Relaxed point defects in W2Se4AsGe (P-6)

Each is one defect in a periodic cell, named by the atoms that it adds and removes. Nearby atoms may have rearranged, and its site needn't be the most stable one. Unless it was free, the lattice is the bulk crystal's, which may come from another functional.

W in place of one As atom (As17Ge18Se72W37, charge -1, atomic moments summing to 1.8 μB), loosely relaxed in r2SCAN+rVV10:
144
Lattice="9.8692 5.698 0 0 11.3959 0 0 0 28.2641" pbc="T T T"
W 0.007 3.798 0.071
W 3.296 3.798 0.071
W 1.652 6.647 0.071
W 4.941 6.647 0.072
W 8.231 6.647 0.072
W 0.006 9.496 0.071
W 3.296 9.496 0.071
W 6.586 9.496 0.072
W 1.651 12.345 0.071
W 4.941 12.345 0.071
W 8.231 12.345 0.071
W 6.586 15.194 0.071
Se 0.006 1.899 1.742
Se 1.65 4.748 1.742
Se 4.94 4.748 1.742
Se 0.005 7.597 1.742
Se 3.295 7.597 1.742
Se 6.585 7.597 1.742
Se 1.65 10.446 1.742
Se 4.94 10.446 1.742
Se 8.23 10.446 1.742
Se 3.295 13.295 1.742
Se 6.585 13.295 1.742
Se 8.229 16.144 1.742
Se 1.621 0.951 5.08
Se 3.266 3.796 5.082
Se 6.551 3.79 5.081
Se 1.618 6.638 5.079
Se 4.91 6.64 5.072
Se 8.203 6.647 5.073
Se 3.265 9.5 5.078
Se 6.546 9.501 5.075
Se 9.846 9.5 5.08
Se 4.912 12.345 5.09
Se 8.186 12.354 5.084
Se 9.85 15.194 5.077
W 3.264 1.899 6.743
W 8.2 4.747 6.745
W 3.263 7.59 6.742
W 6.552 7.597 6.739
W 9.847 7.596 6.748
W 8.187 10.451 6.744
W 9.843 13.295 6.747
W 1.629 4.74 6.758
W 4.905 4.741 6.751
W 1.619 10.455 6.753
W 4.906 10.452 6.758
W 6.538 13.298 6.769
Se 1.64 0.969 8.448
Se 6.553 3.807 8.404
Se 1.62 6.648 8.419
Se 4.915 6.648 8.414
Se 8.197 6.648 8.413
Se 3.263 9.49 8.395
Se 6.553 9.487 8.417
Se 9.836 9.499 8.393
Se 8.203 12.347 8.422
Se 9.845 15.191 8.42
Se 3.272 3.758 8.467
Se 4.861 12.36 8.491
W 3.313 13.272 11.036
As 3.315 5.667 11.67
As 0.016 7.601 11.706
As 6.606 7.581 11.67
As 3.32 9.417 11.733
As 0.045 11.381 11.669
As 6.611 11.378 11.662
As 6.674 15.198 11.732
As 9.844 9.516 11.752
Ge 2.366 11.554 12.539
Ge 5.302 13.308 12.509
Ge 2.288 3.599 12.578
Ge 5.514 5.69 12.774
Ge 2.211 7.529 12.817
Ge 8.801 7.566 12.776
Ge 5.524 9.488 12.774
Ge 8.772 11.426 12.825
Ge 8.836 15.223 12.839
Ge 2.241 11.43 15.043
Ge 5.468 13.291 15.021
Ge 2.26 3.743 15.074
Ge 5.513 5.705 15.229
Ge 8.789 7.565 15.23
Ge 5.515 9.486 15.226
Ge 2.205 7.557 15.261
Ge 8.783 11.402 15.266
Ge 8.826 15.181 15.28
As 0.079 3.772 16.253
As 3.306 5.621 16.312
As 3.284 9.53 16.251
As 0.098 11.393 16.315
As 6.549 11.44 16.294
As 3.333 13.268 16.258
As 6.571 15.137 16.258
As 0.027 7.576 16.419
As 6.602 7.593 16.374
Se 1.64 0.955 19.914
Se 3.283 3.8 19.914
Se 6.573 3.804 19.928
Se 1.639 6.651 19.916
Se 4.927 6.651 19.914
Se 8.219 6.651 19.915
Se 3.283 9.5 19.927
Se 6.573 9.501 19.914
Se 9.862 9.501 19.928
Se 8.217 12.35 19.915
Se 4.927 12.351 19.915
Se 9.863 15.199 19.915
W 3.282 1.904 21.589
W 1.639 4.753 21.59
W 4.924 4.754 21.59
W 8.218 4.754 21.591
W 3.282 7.6 21.591
W 6.571 7.602 21.586
W 9.862 7.6 21.59
W 1.636 10.453 21.589
W 4.928 10.452 21.59
W 8.214 10.452 21.591
W 6.571 13.299 21.59
W 9.861 13.3 21.587
Se 1.638 0.954 23.26
Se 3.283 3.802 23.26
Se 6.572 3.803 23.26
Se 1.637 6.652 23.259
Se 4.929 6.652 23.258
Se 8.217 6.653 23.258
Se 3.282 9.501 23.259
Se 6.572 9.5 23.259
Se 9.862 9.501 23.26
Se 4.928 12.35 23.259
Se 8.218 12.351 23.259
Se 9.863 15.198 23.259
Se 0.006 1.899 26.665
Se 1.651 4.748 26.665
Se 4.94 4.748 26.664
Se 0.006 7.597 26.665
Se 3.296 7.597 26.665
Se 6.585 7.597 26.665
Se 1.651 10.446 26.665
Se 4.94 10.446 26.665
Se 8.23 10.446 26.665
Se 3.295 13.295 26.664
Se 6.585 13.295 26.664
Se 8.23 16.144 26.665

W in place of one Se atom (As18Ge18Se71W37, charge +2), loosely relaxed in r2SCAN+rVV10:
144
Lattice="9.8692 5.698 0 0 11.3959 0 0 0 28.2641" pbc="T T T"
W 0.02 3.716 0.05
W 8.306 6.677 0.047
W 6.551 9.517 0.047
W 1.571 0.997 0.06
W 3.336 3.816 0.052
W 1.653 6.625 0.062
W 4.96 6.649 0.064
W 0.012 9.452 0.051
W 3.288 9.5 0.062
W 8.239 12.329 0.063
W 4.934 12.352 0.062
W 6.606 15.205 0.062
Se 3.268 1.924 1.723
Se 1.663 4.703 1.728
Se 4.967 4.756 1.734
Se 0.013 7.569 1.734
Se 3.298 7.592 1.727
Se 6.62 7.627 1.721
Se 8.223 10.403 1.721
Se 1.615 10.458 1.723
Se 4.917 10.461 1.733
Se 6.591 13.297 1.727
Se 8.278 16.156 1.727
W 9.853 7.605 1.775
Se 1.624 0.962 4.855
Se 3.291 3.803 4.859
Se 6.578 3.8 4.859
Se 1.643 6.649 4.86
Se 4.932 6.652 4.859
Se 8.237 6.661 4.856
Se 3.284 9.499 4.859
Se 6.568 9.503 4.859
Se 9.865 9.479 4.855
Se 8.22 12.347 4.859
Se 4.93 12.351 4.86
Se 9.866 15.19 4.859
W 3.282 1.906 6.523
W 1.644 4.748 6.52
W 4.932 4.754 6.523
W 8.226 4.752 6.52
W 3.285 7.599 6.524
W 6.576 7.605 6.522
W 9.865 7.598 6.543
W 8.214 10.447 6.52
W 1.634 10.45 6.521
W 4.927 10.453 6.524
W 6.574 13.296 6.524
W 9.865 13.294 6.526
Se 3.288 3.802 8.196
Se 6.58 3.802 8.181
Se 1.642 6.647 8.195
Se 8.215 6.648 8.199
Se 4.934 6.653 8.195
Se 3.282 9.5 8.182
Se 6.573 9.5 8.196
Se 9.865 9.506 8.185
Se 1.647 12.345 8.201
Se 8.22 12.345 8.195
Se 4.928 12.351 8.196
Se 9.866 15.194 8.196
As 3.287 5.692 11.766
As 6.576 7.592 11.764
As 3.288 9.491 11.807
As 9.867 9.491 11.807
As 6.577 11.39 11.766
As 3.287 13.29 11.765
As 9.866 13.289 11.764
As 6.578 15.19 11.806
As 9.867 17.089 11.767
Ge 2.203 3.796 12.89
Ge 5.476 5.705 12.89
Ge 2.186 7.586 12.89
Ge 8.765 7.586 12.89
Ge 5.494 9.494 12.891
Ge 2.187 11.403 12.89
Ge 8.766 11.403 12.89
Ge 5.476 13.285 12.89
Ge 8.783 15.191 12.89
Ge 2.205 3.795 15.354
Ge 5.476 5.706 15.354
Ge 2.185 7.585 15.354
Ge 8.765 7.585 15.355
Ge 5.493 9.493 15.354
Ge 2.186 11.403 15.354
Ge 8.766 11.403 15.354
Ge 5.476 13.284 15.354
Ge 8.783 15.191 15.354
As 3.287 9.491 16.435
As 9.867 9.491 16.435
As 6.577 15.189 16.435
As 3.287 5.692 16.476
As 6.576 7.591 16.479
As 6.577 11.39 16.476
As 3.287 13.289 16.479
As 9.866 13.289 16.479
As 9.867 17.087 16.476
Se 3.289 3.801 20.05
Se 6.576 9.499 20.05
Se 9.867 15.195 20.05
Se 1.643 0.952 20.05
Se 6.577 3.801 20.065
Se 8.222 6.65 20.051
Se 1.642 6.65 20.051
Se 4.932 6.65 20.05
Se 3.287 9.499 20.065
Se 9.867 9.499 20.065
Se 4.932 12.348 20.051
Se 8.222 12.348 20.05
W 3.287 1.903 21.72
W 1.645 4.752 21.723
W 4.93 4.753 21.724
W 8.223 4.75 21.723
W 3.286 7.598 21.724
W 6.574 7.601 21.72
W 9.866 7.598 21.723
W 1.639 10.449 21.723
W 4.932 10.45 21.724
W 8.217 10.45 21.722
W 6.576 13.296 21.724
W 9.865 13.297 21.721
Se 1.645 0.951 23.387
Se 3.288 3.801 23.39
Se 6.578 3.801 23.391
Se 1.642 6.649 23.39
Se 8.22 6.65 23.387
Se 4.933 6.652 23.39
Se 3.286 9.499 23.391
Se 6.576 9.498 23.389
Se 9.866 9.5 23.387
Se 4.931 12.349 23.39
Se 8.221 12.347 23.39
Se 9.866 15.194 23.39
Se 0.012 1.897 26.534
Se 1.684 4.739 26.646
Se 4.979 4.767 26.65
Se 0.01 7.555 26.65
Se 8.255 16.12 26.645
Se 3.305 1.923 26.656
Se 3.298 7.59 26.668
Se 6.583 7.622 26.653
Se 1.636 10.427 26.656
Se 8.21 10.436 26.654
Se 4.907 10.466 26.65
Se 6.592 13.298 26.668

W in place of one Se atom (As18Ge18Se71W37, charge +1, atomic moments summing to 0.9 μB), relaxed in r2SCAN+rVV10:
144
Lattice="9.8692 5.698 0 0 11.3959 0 0 0 28.2641" pbc="T T T"
W 1.565 1.003 0.041
W 0.023 3.711 0.032
W 3.333 3.816 0.05
W 8.304 6.674 0.027
W 6.557 9.515 0.048
W 6.606 3.814 0.061
W 1.651 6.623 0.061
W 4.963 6.646 0.063
W 0.011 9.46 0.05
W 3.288 9.5 0.06
W 8.24 12.331 0.062
W 4.932 12.352 0.062
Se 3.253 1.926 1.715
Se 1.656 4.69 1.722
Se 4.966 4.756 1.733
Se 0.013 7.572 1.731
Se 3.297 7.591 1.724
Se 6.631 7.621 1.718
Se 8.232 10.398 1.714
Se 1.61 10.469 1.713
Se 4.919 10.459 1.731
Se 6.59 13.3 1.724
Se 8.281 16.169 1.725
W 9.843 7.605 1.826
Se 1.627 0.962 4.854
Se 3.292 3.802 4.856
Se 6.579 3.8 4.856
Se 1.643 6.649 4.857
Se 4.933 6.652 4.856
Se 8.237 6.66 4.855
Se 3.284 9.499 4.856
Se 6.569 9.502 4.855
Se 9.866 9.48 4.854
Se 8.221 12.347 4.856
Se 4.931 12.351 4.857
Se 9.867 15.19 4.856
W 3.283 1.906 6.522
W 1.645 4.749 6.519
W 4.932 4.753 6.521
W 8.227 4.752 6.519
W 3.286 7.599 6.522
W 6.576 7.605 6.521
W 9.866 7.598 6.541
W 8.215 10.447 6.518
W 1.635 10.45 6.519
W 4.928 10.452 6.522
W 6.576 13.296 6.522
W 9.866 13.294 6.524
Se 3.289 3.801 8.194
Se 6.58 3.802 8.179
Se 1.643 6.647 8.193
Se 8.216 6.648 8.197
Se 4.935 6.653 8.193
Se 3.283 9.5 8.18
Se 6.575 9.5 8.194
Se 9.866 9.506 8.183
Se 1.647 12.345 8.199
Se 8.221 12.345 8.193
Se 4.929 12.351 8.194
Se 9.866 15.194 8.194
As 3.287 5.692 11.763
As 6.576 7.591 11.762
As 3.288 9.491 11.805
As 9.867 9.49 11.805
As 6.577 11.39 11.762
As 3.286 13.29 11.762
As 9.865 13.289 11.76
As 6.577 15.189 11.805
As 9.867 17.088 11.763
Ge 2.204 3.796 12.893
Ge 5.476 5.705 12.893
Ge 2.185 7.585 12.892
Ge 8.765 7.584 12.893
Ge 5.494 9.494 12.893
Ge 2.186 11.403 12.892
Ge 8.766 11.403 12.892
Ge 5.476 13.283 12.892
Ge 8.783 15.191 12.892
Ge 2.204 3.794 15.353
Ge 5.476 5.705 15.352
Ge 2.185 7.584 15.351
Ge 8.764 7.584 15.352
Ge 5.493 9.492 15.353
Ge 2.186 11.403 15.352
Ge 8.766 11.403 15.352
Ge 5.474 13.282 15.351
Ge 8.783 15.191 15.352
As 3.286 9.49 16.438
As 9.866 9.49 16.437
As 6.576 15.187 16.438
As 3.287 5.692 16.479
As 6.575 7.591 16.483
As 6.577 11.389 16.479
As 3.286 13.288 16.483
As 9.866 13.289 16.482
As 9.867 17.087 16.479
Se 1.643 0.952 20.054
Se 3.288 3.801 20.054
Se 6.577 3.801 20.069
Se 1.642 6.651 20.055
Se 4.932 6.65 20.054
Se 8.221 6.65 20.055
Se 3.287 9.499 20.069
Se 6.576 9.499 20.054
Se 9.867 9.499 20.069
Se 4.932 12.349 20.055
Se 8.222 12.349 20.054
Se 9.867 15.195 20.054
W 3.287 1.903 21.724
W 1.645 4.752 21.727
W 4.93 4.753 21.728
W 8.223 4.751 21.727
W 3.286 7.598 21.728
W 6.575 7.601 21.724
W 9.866 7.598 21.727
W 1.639 10.449 21.727
W 4.932 10.45 21.728
W 8.218 10.451 21.726
W 6.576 13.296 21.728
W 9.865 13.297 21.725
Se 1.645 0.951 23.392
Se 3.288 3.801 23.395
Se 6.577 3.801 23.395
Se 8.22 6.65 23.392
Se 1.642 6.65 23.395
Se 4.933 6.652 23.395
Se 3.286 9.499 23.396
Se 6.576 9.499 23.394
Se 9.866 9.501 23.392
Se 4.931 12.349 23.395
Se 8.222 12.347 23.395
Se 9.867 15.195 23.394
Se 0.014 1.897 26.53
Se 1.679 4.742 26.639
Se 4.975 4.766 26.647
Se 6.583 7.622 26.648
Se 8.253 16.121 26.636
Se 3.306 1.918 26.652
Se 0.008 7.56 26.65
Se 3.299 7.589 26.67
Se 1.641 10.428 26.656
Se 8.209 10.439 26.654
Se 4.911 10.464 26.653
Se 6.59 13.299 26.67

As in place of one W atom (As19Ge18Se72W35, charge -1), relaxed in r2SCAN+rVV10:
144
Lattice="9.8692 5.698 0 0 11.3959 0 0 0 28.2641" pbc="T T T"
W 3.422 3.839 0.001
W 8.251 6.558 -0.001
W 1.708 6.685 0.001
W 4.973 6.652 0
W 0.005 9.452 0
W 3.284 9.484 0.001
W 6.449 9.534 0.001
As 9.85 10.058 0.005
W 1.632 12.257 -0.001
W 4.907 12.356 0.001
W 8.163 12.386 0.001
W 6.603 15.183 0
Se 0.002 1.855 1.602
Se 3.257 1.914 1.641
Se 6.625 7.611 1.641
Se 1.816 4.786 1.689
Se 5.012 4.776 1.694
Se 0.002 7.554 1.67
Se 3.331 7.602 1.68
Se 1.635 10.389 1.68
Se 4.855 10.476 1.69
Se 8.047 10.488 1.699
Se 6.544 13.312 1.682
Se 8.244 16.089 1.686
Se 1.643 0.951 4.898
Se 3.29 3.798 4.904
Se 6.578 3.8 4.906
Se 1.642 6.649 4.905
Se 4.935 6.648 4.905
Se 8.224 6.649 4.898
Se 3.287 9.498 4.906
Se 6.577 9.496 4.903
Se 9.868 9.497 4.899
Se 4.931 12.348 4.906
Se 8.223 12.347 4.905
Se 9.868 15.195 4.905
W 3.284 1.901 6.577
W 1.645 4.75 6.572
W 4.929 4.751 6.575
W 8.225 4.752 6.573
W 3.288 7.595 6.574
W 6.578 7.598 6.576
W 9.867 7.595 6.569
W 4.934 10.448 6.574
W 8.219 10.449 6.572
W 1.639 10.451 6.574
W 6.577 13.294 6.574
W 9.866 13.296 6.577
Se 1.642 0.952 8.247
Se 3.288 3.799 8.247
Se 6.579 3.8 8.229
Se 1.643 6.648 8.246
Se 4.935 6.649 8.247
Se 8.224 6.65 8.245
Se 3.288 9.498 8.229
Se 6.579 9.496 8.245
Se 9.868 9.497 8.227
Se 4.932 12.347 8.246
Se 8.223 12.345 8.247
Se 9.868 15.195 8.247
As 0 3.796 11.817
As 3.29 5.696 11.773
As 6.578 7.595 11.767
As 3.289 9.495 11.818
As 0 11.394 11.772
As 6.579 11.394 11.773
As 3.288 13.293 11.768
As 9.868 13.293 11.768
As 6.579 15.193 11.818
Ge 2.207 3.799 12.903
Ge 5.478 5.711 12.903
Ge 2.186 7.588 12.903
Ge 8.766 7.588 12.903
Ge 5.497 9.496 12.903
Ge 2.188 11.409 12.903
Ge 8.767 11.408 12.903
Ge 5.476 13.286 12.903
Ge 8.787 15.194 12.903
Ge 2.207 3.8 15.361
Ge 5.477 5.71 15.361
Ge 2.187 7.587 15.361
Ge 8.767 7.588 15.361
Ge 5.497 9.498 15.361
Ge 2.187 11.408 15.361
Ge 8.766 11.408 15.361
Ge 5.477 13.285 15.361
Ge 8.787 15.195 15.361
As -0.001 3.797 16.447
As 3.289 9.495 16.446
As 6.579 15.192 16.447
As 3.288 1.897 16.495
As 3.29 5.696 16.493
As 6.578 7.595 16.494
As 0 11.394 16.493
As 6.579 11.394 16.494
As 9.867 13.293 16.494
Se 1.642 0.952 20.018
Se 3.288 3.799 20.018
Se 6.579 3.8 20.035
Se 1.643 6.648 20.019
Se 4.935 6.649 20.018
Se 8.224 6.65 20.019
Se 3.288 9.498 20.035
Se 6.579 9.496 20.019
Se 9.868 9.497 20.038
Se 4.932 12.347 20.018
Se 8.223 12.345 20.018
Se 9.868 15.195 20.018
W 3.284 1.901 21.687
W 1.645 4.75 21.693
W 4.929 4.751 21.69
W 8.225 4.752 21.692
W 3.288 7.595 21.691
W 6.578 7.598 21.688
W 9.867 7.595 21.695
W 4.934 10.448 21.691
W 8.219 10.449 21.693
W 1.639 10.451 21.691
W 6.577 13.294 21.69
W 9.866 13.296 21.687
Se 1.643 0.951 23.366
Se 3.29 3.798 23.361
Se 6.578 3.8 23.358
Se 1.642 6.649 23.36
Se 4.935 6.648 23.36
Se 8.224 6.649 23.366
Se 3.287 9.497 23.358
Se 6.577 9.496 23.361
Se 9.868 9.497 23.366
Se 4.931 12.348 23.359
Se 8.223 12.347 23.36
Se 9.868 15.195 23.36
Se 3.257 1.914 26.623
Se 1.815 4.785 26.579
Se 5.012 4.776 26.571
Se 0.002 7.554 26.596
Se 3.33 7.601 26.586
Se 6.624 7.611 26.623
Se 1.635 10.389 26.584
Se 4.855 10.476 26.575
Se 8.049 10.487 26.57
Se 6.544 13.311 26.583
Se 8.244 16.088 26.578
Se 0.002 1.851 26.658

Se in place of one Ge atom (As18Ge17Se73W36, charge -1, atomic moments summing to 0.5 μB), loosely relaxed in r2SCAN+rVV10:
144
Lattice="9.8692 5.698 0 0 11.3959 0 0 0 28.2641" pbc="T T T"
W 0.01 3.8 0.014
W 3.3 3.8 0.014
W 1.655 6.65 0.014
W 4.945 6.649 0.014
W 8.235 6.649 0.014
W 0.01 9.499 0.014
W 3.3 9.498 0.014
W 6.59 9.499 0.014
W 1.655 12.347 0.014
W 4.945 12.348 0.014
W 8.235 12.347 0.014
W 6.59 15.196 0.014
Se 0.009 1.902 1.683
Se 1.654 4.751 1.683
Se 4.944 4.751 1.683
Se 0.009 7.6 1.683
Se 3.299 7.6 1.683
Se 6.589 7.6 1.683
Se 1.654 10.448 1.683
Se 4.944 10.449 1.683
Se 8.234 10.449 1.683
Se 3.299 13.298 1.683
Se 6.589 13.298 1.683
Se 8.234 16.146 1.683
Se 1.635 0.962 4.934
Se 3.28 3.812 4.934
Se 6.57 3.814 4.935
Se 1.633 6.662 4.934
Se 4.922 6.66 4.932
Se 8.212 6.661 4.929
Se 3.278 9.51 4.934
Se 6.566 9.511 4.931
Se 9.859 9.511 4.931
Se 4.924 12.36 4.935
Se 8.214 12.361 4.933
Se 9.858 15.208 4.936
W 3.277 1.914 6.603
W 1.636 4.764 6.601
W 4.921 4.764 6.602
W 8.215 4.768 6.602
W 3.278 7.609 6.601
W 6.566 7.613 6.597
W 9.855 7.609 6.596
W 1.632 10.461 6.603
W 4.924 10.461 6.601
W 8.209 10.462 6.598
W 6.569 13.309 6.602
W 9.856 13.308 6.604
Se 1.633 0.965 8.275
Se 3.279 3.81 8.276
Se 6.572 3.816 8.261
Se 1.634 6.661 8.276
Se 4.925 6.663 8.275
Se 8.21 6.667 8.271
Se 3.28 9.508 8.26
Se 6.569 9.508 8.273
Se 9.856 9.51 8.255
Se 4.923 12.361 8.275
Se 8.214 12.358 8.276
Se 9.858 15.205 8.277
As 9.534 5.625 11.418
As 6.53 7.616 11.736
As 3.214 9.509 11.741
As 9.848 13.248 11.747
As 3.319 1.93 11.838
As 0.026 3.755 11.818
As 3.277 5.707 11.759
As 6.534 11.397 11.795
As 6.508 15.135 11.816
Ge 8.75 7.495 12.777
Ge 2.186 7.622 12.837
Ge 5.396 9.491 12.849
Ge 8.756 15.207 12.773
Ge 2.22 3.818 12.925
Ge 5.474 5.713 12.854
Ge 8.749 11.36 12.865
Ge 5.45 13.255 12.989
Se 1.922 11.758 13.136
Ge 5.494 5.715 15.318
Ge 8.817 7.542 15.263
Ge 2.21 7.61 15.306
Ge 5.51 9.489 15.32
Ge 8.785 11.402 15.318
Ge 8.841 15.229 15.255
Ge 2.242 3.792 15.388
Ge 5.505 13.3 15.442
Ge 2.317 11.455 15.562
As 0.007 7.613 16.416
As 6.63 7.585 16.423
As 9.867 9.47 16.391
As 6.66 15.231 16.405
As 3.307 5.729 16.46
As 3.364 9.424 16.502
As 0.021 11.392 16.492
As 6.617 11.365 16.486
As 3.361 1.996 16.662
Se 1.637 0.961 20.006
Se 3.282 3.812 20.006
Se 6.57 3.811 20.02
Se 1.637 6.66 20.005
Se 4.928 6.66 20.004
Se 8.215 6.66 20.004
Se 3.28 9.509 20.024
Se 6.571 9.506 20.004
Se 9.862 9.51 20.019
Se 4.927 12.356 20.006
Se 8.218 12.358 20.004
Se 9.862 15.205 20.004
W 3.281 1.913 21.676
W 1.638 4.762 21.68
W 4.923 4.762 21.68
W 8.217 4.761 21.678
W 3.282 7.607 21.68
W 6.57 7.609 21.677
W 9.86 7.608 21.678
W 1.633 10.459 21.682
W 4.928 10.458 21.681
W 8.213 10.46 21.678
W 6.572 13.305 21.679
W 9.86 13.307 21.677
Se 1.638 0.963 23.347
Se 3.282 3.809 23.348
Se 6.572 3.81 23.347
Se 1.636 6.66 23.347
Se 4.928 6.66 23.348
Se 8.217 6.659 23.347
Se 3.282 9.508 23.349
Se 6.572 9.507 23.347
Se 9.86 9.508 23.347
Se 4.926 12.358 23.346
Se 8.217 12.357 23.347
Se 9.86 15.205 23.348
Se 0.009 1.902 26.609
Se 1.654 4.751 26.609
Se 4.944 4.751 26.609
Se 0.009 7.6 26.609
Se 3.299 7.6 26.609
Se 6.589 7.6 26.609
Se 1.654 10.449 26.609
Se 4.944 10.449 26.609
Se 8.234 10.449 26.609
Se 3.299 13.298 26.609
Se 6.589 13.297 26.609
Se 8.234 16.147 26.609

Se in place of one W atom (As18Ge18Se73W35, charge -2), loosely relaxed in r2SCAN+rVV10:
144
Lattice="9.8692 5.698 0 0 11.3959 0 0 0 28.2641" pbc="T T T"
W 3.431 3.812 0.001
W 4.967 6.641 0.001
W 8.241 6.585 0
W 1.726 6.672 0.001
W 0.011 9.465 0.001
W 3.3 9.492 0.001
W 6.459 9.502 0.001
Se 9.817 10.188 0.002
W 1.643 12.275 0.001
W 4.92 12.349 0.001
W 8.144 12.373 0.001
W 6.595 15.199 0.001
Se 3.266 1.894 1.649
Se 6.618 7.593 1.65
Se 0.008 1.834 1.655
Se 1.809 4.768 1.704
Se 4.998 4.77 1.705
Se 0.004 7.558 1.663
Se 3.333 7.604 1.679
Se 1.644 10.403 1.677
Se 4.884 10.469 1.697
Se 8.037 10.492 1.747
Se 6.547 13.321 1.682
Se 8.247 16.108 1.681
Se 1.642 0.951 4.9
Se 3.288 3.798 4.907
Se 6.577 3.799 4.91
Se 1.64 6.65 4.909
Se 4.933 6.648 4.908
Se 8.223 6.65 4.902
Se 3.286 9.496 4.91
Se 6.576 9.494 4.909
Se 9.867 9.496 4.903
Se 4.932 12.346 4.907
Se 8.223 12.346 4.909
Se 9.868 15.194 4.909
W 3.284 1.9 6.581
W 1.643 4.75 6.576
W 4.928 4.75 6.578
W 8.224 4.753 6.576
W 3.286 7.593 6.579
W 6.576 7.596 6.582
W 9.867 7.594 6.573
W 4.933 10.448 6.577
W 8.219 10.448 6.577
W 1.64 10.451 6.577
W 6.577 13.292 6.578
W 9.864 13.296 6.583
Se 6.578 3.8 8.233
Se 3.287 9.498 8.233
Se 9.867 9.496 8.233
Se 1.642 0.952 8.251
Se 3.287 3.797 8.25
Se 1.641 6.647 8.251
Se 4.934 6.647 8.253
Se 8.224 6.649 8.25
Se 6.577 9.496 8.25
Se 4.931 12.346 8.25
Se 8.222 12.345 8.254
Se 9.867 15.197 8.25
As 3.29 1.898 11.764
As 0.001 3.799 11.815
As 3.289 5.695 11.766
As 6.577 7.594 11.76
As 3.289 9.494 11.811
As 0 11.393 11.763
As 6.581 11.395 11.769
As 9.866 13.291 11.76
As 6.578 15.191 11.811
Ge 2.209 3.799 12.9
Ge 5.477 5.711 12.899
Ge 2.186 7.588 12.898
Ge 8.766 7.587 12.898
Ge 5.497 9.495 12.899
Ge 2.187 11.408 12.898
Ge 8.768 11.41 12.9
Ge 5.477 13.287 12.899
Ge 8.787 15.194 12.898
Ge 2.21 3.799 15.365
Ge 5.477 5.71 15.365
Ge 2.187 7.588 15.366
Ge 8.766 7.586 15.366
Ge 5.497 9.496 15.365
Ge 2.187 11.409 15.365
Ge 8.767 11.41 15.364
Ge 5.476 13.286 15.364
Ge 8.788 15.194 15.366
As 0.001 3.798 16.449
As 3.289 5.694 16.5
As 6.577 7.594 16.502
As 3.289 9.495 16.454
As 0.001 11.393 16.501
As 6.581 11.395 16.497
As 3.29 13.294 16.501
As 9.867 13.29 16.503
As 6.577 15.19 16.452
Se 1.643 0.952 20.013
Se 3.287 3.798 20.014
Se 6.578 3.8 20.031
Se 1.641 6.647 20.013
Se 4.934 6.647 20.012
Se 8.224 6.649 20.014
Se 3.287 9.498 20.031
Se 6.577 9.496 20.014
Se 9.867 9.496 20.032
Se 4.931 12.346 20.014
Se 8.222 12.345 20.011
Se 9.867 15.197 20.014
W 3.285 1.9 21.684
W 1.643 4.75 21.688
W 4.928 4.75 21.687
W 8.224 4.753 21.688
W 3.286 7.594 21.685
W 6.577 7.597 21.682
W 9.867 7.594 21.691
W 4.933 10.448 21.687
W 8.219 10.448 21.687
W 1.64 10.452 21.688
W 6.577 13.292 21.686
W 9.864 13.296 21.681
Se 1.642 0.952 23.364
Se 3.288 3.798 23.357
Se 6.577 3.8 23.354
Se 1.64 6.65 23.355
Se 4.933 6.648 23.356
Se 8.223 6.65 23.362
Se 3.287 9.496 23.354
Se 6.577 9.494 23.355
Se 9.867 9.496 23.361
Se 4.932 12.346 23.358
Se 8.223 12.346 23.355
Se 9.868 15.194 23.355
Se 8.037 10.493 26.518
Se 0.009 1.833 26.61
Se 3.266 1.894 26.617
Se 1.809 4.769 26.562
Se 4.998 4.77 26.56
Se 0.004 7.557 26.603
Se 3.333 7.604 26.587
Se 6.617 7.593 26.615
Se 1.644 10.403 26.588
Se 4.883 10.469 26.569
Se 6.547 13.321 26.584
Se 8.247 16.108 26.585
